Relaxed structures from a DFT study of interstitial B at the 30° Shockley partial in Si (Fd-3m)

They can include metastable forms and reference structures, such as a clean host or a free molecule. Learned potentials proposed many of the starting structures, and made any amorphous part.

The defect in the perfect supercell (BSi576, charge +1), relaxed in r2SCAN:
577
Lattice="20.0042 -18.8602 0 20.0042 18.8602 0 0 0 15.3993" pbc="T T T"
Si 19.998 -16.509 0.006
Si 22.22 -15.728 0.011
Si 15.558 -13.357 0.004
Si 22.213 -13.37 0.015
Si 17.781 -12.573 0.007
Si 24.433 -12.59 0.022
Si 11.114 -10.216 0.002
Si 17.782 -10.217 0.007
Si 24.389 -10.23 0.04
Si 13.337 -9.431 0.004
Si 20.004 -9.431 0.01
Si 13.338 -7.075 0.005
Si 20.005 -7.074 0.007
Si 26.661 -7.087 0.001
Si 8.892 -6.291 0.003
Si 15.561 -6.29 0.006
Si 22.227 -6.288 0.008
Si 28.885 -6.293 0.01
Si 8.891 -3.935 0.005
Si 15.561 -3.933 0.006
Si 22.227 -3.93 0.004
Si 4.443 -3.154 0.003
Si 11.114 -3.151 0.006
Si 17.782 -3.146 0.005
Si 24.449 -3.143 0.003
Si 4.438 -0.8 0.006
Si 11.114 -0.794 0.008
Si 17.782 -0.789 0.003
Si 24.45 -0.785 0
Si 37.784 -0.788 0
Si 6.661 -0.023 0.01
Si 13.336 -0.009 0.005
Si 20.004 -0.002 0.002
Si 6.653 2.329 0.017
Si 13.337 2.348 0.007
Si 20.004 2.355 -0.001
Si 33.34 2.363 0
Si 8.879 3.094 0.027
Si 15.558 3.138 0.001
Si 35.564 3.146 0.002
Si 8.871 5.44 0.039
Si 15.558 5.496 -0.001
Si 28.895 5.503 -0.001
Si 31.118 6.288 0.001
Si 26.672 9.428 -0.001
Si 26.673 11.785 0
Si 22.224 14.924 0
Si 20.002 18.854 0.003
Si 26.592 -9.442 0.102
Si 11.105 6.173 0.052
Si 11 8.513 0.124
Si 18.889 -15.72 1.931
Si 18.886 -13.363 1.934
Si 25.549 -13.374 1.944
Si 14.448 -12.572 1.929
Si 21.107 -12.579 1.94
Si 14.448 -10.216 1.93
Si 21.092 -10.221 1.947
Si 10.004 -9.431 1.927
Si 16.671 -9.431 1.933
Si 10.004 -7.075 1.928
Si 16.672 -7.074 1.932
Si 23.335 -7.076 1.934
Si 30.015 -7.082 1.924
Si 12.227 -6.291 1.93
Si 18.894 -6.288 1.933
Si 25.561 -6.29 1.933
Si 32.229 -6.282 1.916
Si 5.555 -3.937 1.928
Si 12.227 -3.934 1.931
Si 18.894 -3.931 1.93
Si 25.561 -3.931 1.927
Si 32.23 -3.924 1.918
Si 7.779 -3.155 1.931
Si 14.449 -3.149 1.931
Si 21.116 -3.145 1.929
Si 27.782 -3.138 1.919
Si 34.453 -3.141 1.918
Si 1.108 -0.792 1.928
Si 7.777 -0.8 1.935
Si 14.449 -0.793 1.931
Si 21.116 -0.787 1.926
Si 27.784 -0.78 1.919
Si 34.452 -0.783 1.921
Si 3.331 -0.009 1.931
Si 10.002 -0.023 1.939
Si 16.671 -0.004 1.928
Si 23.338 0 1.925
Si 30.006 0.007 1.921
Si 36.674 0 1.924
Si 3.327 2.348 1.935
Si 10.001 2.329 1.948
Si 16.671 2.354 1.926
Si 23.338 2.357 1.923
Si 30.006 2.364 1.922
Si 36.672 2.357 1.927
Si 5.549 3.129 1.94
Si 12.228 3.101 1.946
Si 18.892 3.141 1.923
Si 25.56 3.146 1.921
Si 32.229 3.147 1.924
Si 18.892 5.498 1.921
Si 25.56 5.502 1.922
Si 32.229 5.504 1.926
Si 14.442 6.284 1.919
Si 21.114 6.284 1.921
Si 27.783 6.288 1.923
Si 14.396 8.645 1.874
Si 21.113 8.641 1.916
Si 27.785 8.644 1.923
Si 16.636 9.426 1.897
Si 23.336 9.428 1.92
Si 16.664 11.784 1.911
Si 23.337 11.784 1.922
Si 18.889 12.57 1.916
Si 25.561 12.568 1.925
Si 18.892 14.927 1.921
Si 21.114 15.711 1.924
Si 27.749 -10.236 1.988
Si 23.306 -9.433 1.964
Si 29.961 -9.437 2.014
Si 12.241 5.448 1.967
Si 7.767 6.267 1.952
Si 28.889 -6.284 3.839
Si 28.894 -3.925 3.841
Si 35.564 -3.928 3.842
Si 31.116 -3.138 3.842
Si 24.45 -0.786 3.849
Si 31.118 -0.781 3.844
Si 37.785 -0.787 3.849
Si 26.671 0.004 3.844
Si 33.34 0.003 3.846
Si 20.005 2.355 3.848
Si 26.671 2.362 3.845
Si 33.339 2.36 3.849
Si 15.558 3.14 3.849
Si 22.226 3.142 3.847
Si 28.894 3.147 3.847
Si 15.559 5.5 3.845
Si 22.226 5.499 3.845
Si 28.894 5.504 3.848
Si 17.78 6.285 3.844
Si 24.448 6.288 3.845
Si 17.765 8.642 3.824
Si 24.451 8.644 3.843
Si 13.334 9.43 3.829
Si 19.994 9.428 3.834
Si 26.673 9.428 3.847
Si 13.339 11.787 3.836
Si 20.003 11.785 3.84
Si 26.673 11.784 3.85
Si 15.561 12.574 3.838
Si 22.226 12.57 3.845
Si 22.227 14.927 3.849
Si 17.783 15.716 3.845
Si 20 -16.506 3.856
Si 22.223 -15.723 3.86
Si 15.556 -13.36 3.854
Si 22.219 -13.366 3.863
Si 17.778 -12.575 3.859
Si 24.441 -12.582 3.868
Si 11.115 -10.216 3.852
Si 17.774 -10.218 3.863
Si 24.429 -10.224 3.879
Si 13.338 -9.431 3.856
Si 19.993 -9.431 3.871
Si 26.647 -9.437 3.9
Si 13.338 -7.075 3.856
Si 20.004 -7.074 3.859
Si 26.669 -7.079 3.859
Si 8.892 -6.292 3.853
Si 15.561 -6.29 3.857
Si 22.227 -6.287 3.859
Si 8.892 -3.937 3.856
Si 15.561 -3.933 3.856
Si 22.227 -3.93 3.855
Si 11.115 -3.155 3.858
Si 4.445 -3.149 3.852
Si 17.783 -3.146 3.855
Si 24.449 -3.144 3.852
Si 4.444 -0.793 3.856
Si 11.116 -0.8 3.863
Si 17.783 -0.789 3.853
Si 6.667 -0.01 3.858
Si 13.34 -0.019 3.862
Si 20.004 -0.003 3.851
Si 6.665 2.347 3.863
Si 13.344 2.333 3.868
Si 8.888 3.128 3.866
Si 35.562 3.144 3.852
Si 8.887 5.486 3.871
Si 11.11 6.27 3.868
Si 31.117 6.288 3.851
Si 11.121 8.629 3.88
Si 20.003 18.857 3.852
Si 14.459 8.641 5.747
Si 18.892 -15.718 5.78
Si 18.89 -13.361 5.783
Si 25.557 -13.367 5.79
Si 14.447 -12.573 5.779
Si 21.113 -12.576 5.788
Si 14.448 -10.216 5.783
Si 21.11 -10.219 5.793
Si 27.779 -10.225 5.809
Si 10.002 -9.431 5.777
Si 16.67 -9.431 5.789
Si 23.33 -9.432 5.802
Si 29.995 -9.425 5.767
Si 10.003 -7.076 5.778
Si 16.672 -7.074 5.783
Si 23.337 -7.074 5.784
Si 30.01 -7.068 5.758
Si 12.226 -6.292 5.781
Si 18.896 -6.288 5.785
Si 25.559 -6.286 5.783
Si 32.231 -6.28 5.758
Si 5.558 -3.933 5.777
Si 12.227 -3.936 5.783
Si 18.894 -3.931 5.781
Si 25.561 -3.928 5.778
Si 32.232 -3.923 5.764
Si 14.45 -3.152 5.784
Si 7.78 -3.15 5.78
Si 21.116 -3.145 5.78
Si 27.78 -3.135 5.763
Si 34.455 -3.139 5.766
Si 1.112 -0.788 5.776
Si 7.78 -0.793 5.783
Si 14.452 -0.796 5.786
Si 21.116 -0.787 5.777
Si 27.783 -0.777 5.767
Si 34.453 -0.782 5.77
Si 3.334 -0.004 5.78
Si 10.003 -0.01 5.785
Si 16.672 -0.004 5.778
Si 23.338 -0.001 5.774
Si 30.006 0.007 5.768
Si 36.676 0.002 5.773
Si 10.003 2.347 5.789
Si 3.332 2.353 5.783
Si 16.672 2.355 5.774
Si 23.338 2.357 5.773
Si 30.006 2.363 5.771
Si 36.674 2.359 5.776
Si 5.555 3.136 5.787
Si 12.226 3.131 5.784
Si 18.894 3.141 5.773
Si 25.558 3.149 5.768
Si 32.229 3.147 5.773
Si 12.23 5.487 5.786
Si 18.894 5.498 5.769
Si 25.559 5.505 5.77
Si 32.228 5.503 5.776
Si 7.775 6.278 5.793
Si 14.449 6.283 5.771
Si 21.116 6.285 5.769
Si 27.782 6.289 5.772
Si 21.118 8.642 5.756
Si 27.783 8.645 5.774
Si 16.678 9.43 5.758
Si 23.34 9.429 5.765
Si 16.676 11.788 5.76
Si 23.34 11.785 5.769
Si 18.898 12.574 5.766
Si 25.562 12.57 5.774
Si 18.896 14.931 5.769
Si 21.118 15.715 5.773
Si 11.133 8.637 7.647
Si 20.005 -16.503 7.704
Si 22.227 -15.719 7.708
Si 15.559 -13.357 7.704
Si 22.226 -13.361 7.711
Si 17.782 -12.573 7.707
Si 24.449 -12.576 7.714
Si 11.112 -10.215 7.702
Si 17.787 -10.216 7.713
Si 24.452 -10.219 7.724
Si 13.335 -9.431 7.706
Si 20.012 -9.431 7.721
Si 26.675 -9.43 7.735
Si 13.338 -7.075 7.706
Si 20.008 -7.074 7.71
Si 26.675 -7.072 7.707
Si 8.891 -6.291 7.703
Si 15.561 -6.29 7.708
Si 22.232 -6.289 7.711
Si 28.891 -6.268 7.671
Si 8.892 -3.934 7.705
Si 15.562 -3.934 7.708
Si 22.228 -3.931 7.705
Si 28.896 -3.911 7.684
Si 35.569 -3.923 7.689
Si 4.448 -3.146 7.701
Si 11.114 -3.149 7.707
Si 17.783 -3.145 7.705
Si 24.449 -3.144 7.703
Si 31.12 -3.131 7.685
Si 4.447 -0.789 7.704
Si 11.115 -0.792 7.709
Si 17.783 -0.788 7.703
Si 24.449 -0.785 7.7
Si 31.119 -0.775 7.691
Si 37.789 -0.783 7.697
Si 0.003 0.001 7.701
Si 6.669 -0.006 7.707
Si 13.337 -0.007 7.708
Si 20.005 -0.001 7.702
Si 26.666 0.016 7.686
Si 33.343 0.007 7.694
Si 6.668 2.352 7.71
Si 13.339 2.351 7.708
Si 20.005 2.356 7.699
Si 26.669 2.369 7.692
Si 33.341 2.364 7.698
Si 8.891 3.135 7.713
Si 15.561 3.138 7.7
Si 22.226 3.143 7.698
Si 28.893 3.15 7.695
Si 35.564 3.147 7.701
Si 8.892 5.492 7.713
Si 15.562 5.495 7.694
Si 22.227 5.5 7.696
Si 28.894 5.505 7.697
Si 11.113 6.279 7.706
Si 17.786 6.284 7.694
Si 24.448 6.287 7.696
Si 31.117 6.289 7.7
Si 17.808 8.641 7.671
Si 24.446 8.644 7.694
Si 13.352 9.437 7.668
Si 20.023 9.43 7.684
Si 26.67 9.429 7.698
Si 13.348 11.794 7.676
Si 20.012 11.787 7.689
Si 26.672 11.785 7.7
Si 15.57 12.58 7.684
Si 22.233 12.573 7.695
Si 22.231 14.93 7.697
Si 17.788 15.72 7.694
Si 30.003 -9.399 9.52
Si 18.895 -15.715 9.629
Si 18.893 -13.358 9.632
Si 25.56 -13.364 9.638
Si 14.448 -12.571 9.628
Si 21.117 -12.574 9.636
Si 14.448 -10.215 9.63
Si 21.133 -10.217 9.647
Si 10.001 -9.431 9.626
Si 16.671 -9.431 9.634
Si 10.003 -7.075 9.628
Si 16.673 -7.075 9.632
Si 23.347 -7.076 9.637
Si 30.023 -7.042 9.584
Si 12.226 -6.29 9.63
Si 18.895 -6.287 9.633
Si 25.572 -6.291 9.637
Si 32.245 -6.265 9.595
Si 5.557 -3.933 9.627
Si 12.226 -3.934 9.631
Si 18.894 -3.93 9.63
Si 25.564 -3.929 9.629
Si 32.237 -3.909 9.608
Si 7.78 -3.149 9.629
Si 14.449 -3.148 9.632
Si 21.116 -3.144 9.629
Si 27.771 -3.104 9.593
Si 34.461 -3.131 9.613
Si 1.115 -0.785 9.625
Si 7.78 -0.792 9.631
Si 14.449 -0.791 9.632
Si 21.116 -0.786 9.626
Si 27.779 -0.755 9.609
Si 34.456 -0.775 9.618
Si 3.337 -0.002 9.629
Si 10.003 -0.007 9.634
Si 16.671 -0.003 9.628
Si 23.338 0.001 9.624
Si 30.007 0.015 9.614
Si 36.679 0.006 9.622
Si 3.335 2.355 9.632
Si 10.002 2.351 9.637
Si 16.671 2.354 9.626
Si 23.338 2.358 9.623
Si 30.007 2.369 9.619
Si 36.676 2.362 9.625
Si 5.558 3.139 9.635
Si 12.226 3.137 9.633
Si 18.893 3.141 9.624
Si 25.559 3.146 9.621
Si 32.23 3.151 9.622
Si 12.227 5.497 9.634
Si 18.894 5.498 9.621
Si 25.56 5.503 9.622
Si 32.229 5.506 9.625
Si 7.779 6.281 9.636
Si 14.454 6.283 9.621
Si 21.116 6.285 9.621
Si 27.782 6.288 9.623
Si 14.514 8.64 9.56
Si 21.116 8.642 9.619
Si 27.782 8.644 9.623
Si 16.718 9.437 9.593
Si 23.339 9.429 9.622
Si 16.688 11.794 9.604
Si 23.339 11.786 9.622
Si 18.907 12.579 9.614
Si 25.562 12.57 9.625
Si 18.901 14.936 9.617
Si 21.123 15.718 9.622
Si 27.798 -10.223 9.657
Si 23.365 -9.433 9.66
Si 11.283 8.614 11.288
Si 28.872 -6.194 11.46
Si 28.888 -3.853 11.515
Si 35.577 -3.911 11.536
Si 31.127 -3.113 11.53
Si 24.45 -0.784 11.549
Si 31.122 -0.761 11.539
Si 37.792 -0.778 11.547
Si 26.671 0.006 11.546
Si 33.348 0.015 11.543
Si 20.005 2.356 11.549
Si 26.672 2.363 11.547
Si 33.343 2.369 11.547
Si 22.227 3.143 11.548
Si 28.894 3.148 11.546
Si 15.562 5.496 11.546
Si 22.227 5.5 11.547
Si 28.894 5.504 11.548
Si 17.783 6.285 11.546
Si 24.449 6.287 11.547
Si 17.782 8.642 11.541
Si 24.449 8.644 11.547
Si 20.005 9.429 11.545
Si 26.672 9.429 11.549
Si 13.456 9.461 11.479
Si 13.368 11.819 11.511
Si 20.006 11.786 11.543
Si 26.673 11.785 11.55
Si 15.589 12.592 11.53
Si 22.229 12.571 11.547
Si 22.227 14.928 11.549
Si 17.795 15.726 11.542
Si 20.006 -16.5 11.553
Si 22.229 -15.718 11.557
Si 15.56 -13.355 11.553
Si 22.227 -13.358 11.56
Si 17.783 -12.572 11.556
Si 24.452 -12.576 11.563
Si 11.113 -10.216 11.551
Si 17.783 -10.216 11.557
Si 24.501 -10.216 11.588
Si 13.336 -9.431 11.554
Si 20.005 -9.431 11.561
Si 26.755 -9.442 11.631
Si 13.337 -7.075 11.555
Si 20.007 -7.074 11.557
Si 26.688 -7.076 11.569
Si 8.891 -6.291 11.552
Si 15.56 -6.289 11.556
Si 22.23 -6.287 11.557
Si 8.891 -3.934 11.554
Si 15.56 -3.933 11.556
Si 22.228 -3.93 11.554
Si 4.447 -3.148 11.552
Si 11.114 -3.15 11.556
Si 17.782 -3.145 11.555
Si 24.45 -3.141 11.551
Si 4.444 -0.791 11.554
Si 11.114 -0.793 11.557
Si 17.783 -0.788 11.553
Si 0.005 0.003 11.55
Si 6.669 -0.008 11.556
Si 13.336 -0.006 11.556
Si 20.005 -0.002 11.551
Si 6.665 2.349 11.56
Si 13.337 2.352 11.557
Si 8.891 3.135 11.564
Si 15.559 3.138 11.551
Si 35.567 3.149 11.55
Si 8.874 5.496 11.566
Si 11.105 6.27 11.572
Si 31.117 6.288 11.55
Si 30.349 -8.96 12.919
Si 30.055 -6.754 13.405
Si 32.325 -6.184 13.444
Si 18.898 -15.712 13.479
Si 18.894 -13.356 13.481
Si 25.513 -13.414 13.491
Si 14.448 -12.572 13.478
Si 21.116 -12.574 13.485
Si 14.448 -10.216 13.479
Si 21.117 -10.217 13.483
Si 10.002 -9.431 13.476
Si 16.671 -9.431 13.481
Si 23.341 -9.431 13.488
Si 10.003 -7.075 13.477
Si 16.672 -7.074 13.481
Si 23.339 -7.074 13.482
Si 12.226 -6.29 13.479
Si 18.895 -6.288 13.481
Si 25.56 -6.283 13.48
Si 5.556 -3.934 13.477
Si 12.226 -3.934 13.48
Si 18.894 -3.931 13.479
Si 25.561 -3.926 13.476
Si 32.267 -3.846 13.46
Si 7.78 -3.15 13.479
Si 14.449 -3.149 13.48
Si 21.116 -3.144 13.478
Si 27.781 -3.134 13.469
Si 34.489 -3.101 13.464
Si 1.104 -0.796 13.476
Si 7.778 -0.794 13.482
Si 14.449 -0.792 13.48
Si 21.116 -0.787 13.476
Si 27.784 -0.776 13.471
Si 34.468 -0.753 13.469
Si 3.326 -0.019 13.48
Si 10.002 -0.011 13.482
Si 16.671 -0.004 13.478
Si 23.338 0 13.475
Si 30.008 0.008 13.469
Si 36.689 0.017 13.473
Si 3.315 2.334 13.484
Si 9.998 2.346 13.49
Si 16.671 2.354 13.476
Si 23.338 2.357 13.473
Si 30.007 2.364 13.471
Si 36.681 2.37 13.476
Si 5.537 3.1 13.489
Si 12.221 3.133 13.482
Si 18.893 3.141 13.474
Si 25.56 3.146 13.472
Si 32.23 3.148 13.473
Si 12.23 5.494 13.495
Si 18.893 5.498 13.472
Si 25.56 5.503 13.472
Si 32.229 5.504 13.475
Si 7.734 6.172 13.515
Si 14.449 6.282 13.471
Si 21.115 6.285 13.471
Si 27.783 6.288 13.473
Si 14.434 8.638 13.458
Si 21.115 8.642 13.47
Si 27.784 8.644 13.474
Si 16.661 9.43 13.465
Si 23.338 9.428 13.472
Si 16.67 11.787 13.464
Si 23.338 11.785 13.472
Si 18.893 12.571 13.468
Si 25.561 12.57 13.475
Si 18.891 14.928 13.47
Si 21.113 15.709 13.474
Si 27.702 -10.352 13.649
B 9.554 8.812 14.219
Si 13.23 9.422 15.339
Si 28.896 -3.925 15.393
Si 35.561 -3.929 15.393
Si 31.121 -3.133 15.394
Si 31.118 -0.775 15.395
Si 26.671 0.006 15.396
Si 33.343 0.007 15.397
Si 26.672 2.362 15.396
Si 22.226 3.142 15.398
Si 28.895 3.147 15.397
Si 22.227 5.499 15.396
Si 17.78 6.284 15.395
Si 24.448 6.287 15.396
Si 17.775 8.642 15.388
Si 24.449 8.643 15.396
Si 19.999 9.428 15.392
Si 13.32 11.787 15.384
Si 20.003 11.784 15.393
Si 15.551 12.569 15.386
Si 22.226 12.569 15.396
Si 17.782 15.713 15.396
